Relaxed structures: Fm-3m Pd(110) on P4/mcc NbTe4(110)

6 cells of Pd(110) on 1 of NbTe4(110), with [1-1-1] along [001]; the film is strained by +2.1% and −3.0% in the plane and +1.1% along its normal. The learned potential PET-MAD placed the film on the substrate, for up to three pairs of terminations. DFT then relaxed up to 6 Å on each side of the interface, with the rest of the substrate held and the rest of the film rigid, and the same atoms of each slab alone.

The strained slab of Fm-3m Pd(110) alone (Pd54), relaxed in r2SCAN+rVV10:
54
Lattice="6.8945 0 0 0 9.2626 0 0 0 24" pbc="T T F"
Pd 6.643 0.722 6.522
Pd 2.047 2.265 6.522
Pd 4.345 3.809 6.522
Pd 6.643 5.353 6.522
Pd 2.047 6.896 6.522
Pd 4.345 8.44 6.522
Pd 4.344 1.493 7.803
Pd 6.642 3.037 7.803
Pd 2.046 4.581 7.803
Pd 4.344 6.125 7.803
Pd 6.642 7.668 7.803
Pd 2.046 9.212 7.803
Pd 6.64 0.722 9.227
Pd 2.044 2.265 9.227
Pd 4.342 3.809 9.227
Pd 6.64 5.353 9.227
Pd 2.044 6.896 9.227
Pd 4.342 8.44 9.227
Pd 4.341 1.493 10.612
Pd 6.639 3.037 10.612
Pd 2.043 4.58 10.612
Pd 4.341 6.124 10.612
Pd 6.639 7.668 10.612
Pd 2.043 9.212 10.612
Pd 6.639 0.721 12.006
Pd 2.042 2.264 12.006
Pd 4.341 3.808 12.006
Pd 6.639 5.352 12.006
Pd 2.042 6.896 12.006
Pd 4.341 8.44 12.006
Pd 4.341 1.493 13.366
Pd 6.639 3.037 13.366
Pd 2.043 4.581 13.366
Pd 4.341 6.125 13.366
Pd 6.639 7.668 13.366
Pd 2.043 9.212 13.366
Pd 6.645 0.724 14.754
Pd 2.049 2.267 14.754
Pd 4.347 3.811 14.754
Pd 6.645 5.355 14.754
Pd 2.049 6.899 14.754
Pd 4.347 8.443 14.754
Pd 4.347 1.494 16.172
Pd 6.646 3.038 16.172
Pd 2.049 4.582 16.172
Pd 4.347 6.125 16.172
Pd 6.646 7.669 16.172
Pd 2.049 9.213 16.172
Pd 6.645 0.721 17.463
Pd 2.049 2.265 17.463
Pd 4.347 3.808 17.463
Pd 6.645 5.352 17.463
Pd 2.049 6.896 17.463
Pd 4.347 8.44 17.463
